Relaxed structures from a DFT study of 4H-SiC (P63mc) with Sb on 2.78% of the Si sites (1.3×10²¹ cm⁻³); periodic array of neutral dopants, site beside 4 C (quasi-cubic), at the undoped r2SCAN lattice

They can include metastable forms, forms that only their symmetry keeps from distorting, and reference structures, such as a clean host or a free molecule. Many lattices were held, and may come from another functional.

A doped cell (36 C, 1 Sb and 35 Si atoms), relaxed in r2SCAN on the undoped crystal's lattice:
72
Lattice="9.2335 0 0 -4.6167 7.9964 0 0 0 10.0772" pbc="T T T"
Si -1.539 2.67 0
Si -3.074 5.329 0
Si -0.004 5.329 0
C 0.138 0.079 1.828
C 6.018 0.079 1.828
C 3.078 5.172 1.828
C 3.078 0.005 1.882
C 1.543 2.663 1.882
C 4.612 2.663 1.882
C 7.695 2.663 1.891
C 0.002 5.332 1.891
C 6.154 5.332 1.891
Si 0.02 1.815 2.521
Si 3.078 1.777 2.518
Si 6.136 1.815 2.521
Si -1.539 4.442 2.522
Si 1.516 4.406 2.521
Si 4.64 4.406 2.521
Si -3.035 7.106 2.521
Si -0.043 7.106 2.521
Sb 3.078 7.108 2.521
C -0.001 1.774 4.413
C 3.078 1.777 4.41
C 6.156 1.774 4.413
C -1.539 4.442 4.415
C 1.541 4.444 4.413
C 4.615 4.444 4.413
C -3.08 7.109 4.413
C 0.003 7.109 4.413
C 3.078 7.108 4.589
Si 3.078 0.003 5.04
Si -1.539 2.667 5.042
Si 1.541 2.664 5.04
Si 4.614 2.664 5.04
Si -3.076 5.33 5.042
Si -0.002 5.33 5.042
Si 0.031 0.018 5.088
Si 6.124 0.018 5.088
Si 3.078 5.295 5.088
C -1.539 2.666 6.927
C 1.538 2.666 6.921
C 4.618 2.666 6.921
C -3.078 5.331 6.927
C 0 5.331 6.927
C -1.539 7.995 6.921
C 0.009 0.005 6.955
C 6.146 0.005 6.955
C 3.078 5.32 6.955
Si 1.551 0.896 7.555
Si 4.604 0.896 7.555
Si 7.695 0.895 7.563
Si 3.078 3.54 7.555
Si 0 3.554 7.557
Si 6.155 3.554 7.557
Si -1.539 6.22 7.557
Si 1.533 6.216 7.563
Si 4.622 6.216 7.563
C 1.554 0.897 9.436
C 4.602 0.897 9.436
C 3.078 3.537 9.436
C 7.695 0.891 9.457
C 0 3.554 9.452
C 6.155 3.554 9.452
C -1.539 6.22 9.452
C 1.537 6.218 9.457
C 4.619 6.218 9.457
Si 0.024 0.014 10.027
Si 6.131 0.014 10.027
Si 3.078 5.303 10.027
Si 3.078 0 10.07
Si 1.539 2.665 10.07
Si 4.616 2.665 10.07

A doped cell (36 C, 1 Sb and 35 Si atoms), relaxed in r2SCAN on the undoped crystal's lattice:
72
Lattice="9.2335 0 0 -4.6167 7.9964 0 0 0 10.0772" pbc="T T T"
Si -1.555 2.703 0.007
Si 1.556 2.703 0.007
Si 4.617 2.665 0.007
Si -3.052 5.296 0.007
Si 0.001 5.33 0
Si 3.053 5.296 0.007
Sb -4.616 7.995 0.013
Si -1.496 7.991 0.007
Si 1.497 7.991 0.007
C 3.075 0 1.892
C 6.159 0 1.892
C -1.537 2.662 1.892
C 1.538 2.662 1.892
C 4.617 2.665 1.89
C -3.079 5.333 1.892
C 0.001 5.33 1.885
C 3.08 5.333 1.892
C -4.616 7.996 2.076
Si 3.081 1.778 2.525
Si 6.153 1.778 2.525
Si -1.536 4.443 2.521
Si 1.537 4.443 2.521
Si 4.617 4.438 2.525
Si 0 7.105 2.521
Si 0 1.811 2.571
Si -3.047 7.09 2.571
Si 3.048 7.09 2.571
C 0 1.786 4.445
C 3.078 1.776 4.416
C 6.156 1.776 4.416
C -1.536 4.443 4.408
C 1.537 4.443 4.408
C 4.617 4.442 4.416
C -3.069 7.102 4.445
C 0 7.105 4.408
C 3.069 7.102 4.445
Si -1.543 2.674 5.04
Si 1.544 2.674 5.04
Si 4.617 2.665 5.04
Si -3.072 5.321 5.04
Si 0 5.33 5.037
Si 3.073 5.321 5.041
Si -1.528 7.995 5.04
Si 1.529 7.995 5.04
Si -4.616 7.995 5.052
C -1.542 2.676 6.919
C 1.543 2.676 6.919
C 4.617 2.665 6.931
C -3.069 5.322 6.919
C 0 5.33 6.926
C 3.07 5.322 6.92
C -1.527 7.993 6.919
C 1.528 7.993 6.919
C -4.616 7.995 6.957
Si 1.568 0.904 7.513
Si 7.666 0.904 7.513
Si 4.617 6.185 7.513
Si 4.617 0.889 7.557
Si 0 3.555 7.551
Si 3.08 3.552 7.557
Si 6.155 3.552 7.557
Si -1.537 6.218 7.551
Si 1.538 6.218 7.551
C 1.675 0.966 9.397
C 7.559 0.966 9.397
C 0 3.55 9.449
C 4.617 6.062 9.397
C -1.541 6.22 9.45
C 1.542 6.22 9.45
C 4.617 0.891 9.452
C 3.082 3.551 9.453
C 6.153 3.551 9.452
